Relaxed crystal structures

WOsB (Ima2), relaxed in r2SCAN:
{"group": "Ima2", "cell": {"a": 4.596, "b": 5.548, "c": 5.505}, "sites": [["W", "4b", 0.25, 0.1611, 0.667], ["Os", "4b", 0.25, 0.8384, 0.3297], ["B", "4a", 0, 0, 0.004]]}

WReB (C2/m), relaxed in r2SCAN:
{"group": "C2/m", "cell": {"a": 9.081, "b": 3.044, "c": 6.478, "beta": 127.31}, "sites": [["W", "4i", 0.0821, 0, 0.8578], ["Re", "4i", 0.3263, 0, 0.4175], ["B", "4i", 0.6178, 0, 0.1555]]}

WReB (C2/m), relaxed in r2SCAN:
{"group": "C2/m", "cell": {"a": 9.393, "b": 2.991, "c": 6.449, "beta": 127.58}, "sites": [["Re", "4i", 0.085, 0, 0.8731], ["W", "4i", 0.3318, 0, 0.4165], ["B", "4i", 0.6089, 0, 0.1619]]}

WOsB (C2/m), relaxed in r2SCAN:
{"group": "C2/m", "cell": {"a": 9.111, "b": 2.961, "c": 6.7, "beta": 128.72}, "sites": [["W", "4i", 0.0795, 0, 0.849], ["Os", "4i", 0.3185, 0, 0.3948], ["B", "4i", 0.6168, 0, 0.1466]]}

W3ReB2 (Fmm2), relaxed in r2SCAN:
{"group": "Fmm2", "cell": {"a": 7.841, "b": 4.71, "c": 7.836}, "sites": [["Re", "4a", 0, 0, 0.17], ["W", "4a", 0, 0, 0.8311], ["W", "8d", 0.3313, 0, -0.002], ["B", "8b", 0.25, 0.25, 0.2483]]}

W3OsB2 (Fmm2), relaxed in r2SCAN:
{"group": "Fmm2", "cell": {"a": 7.828, "b": 4.684, "c": 7.837}, "sites": [["Os", "4a", 0, 0, 0.169], ["W", "4a", 0, 0, 0.8304], ["W", "8d", 0.3322, 0, -0.0048], ["B", "8b", 0.25, 0.25, 0.2457]]}
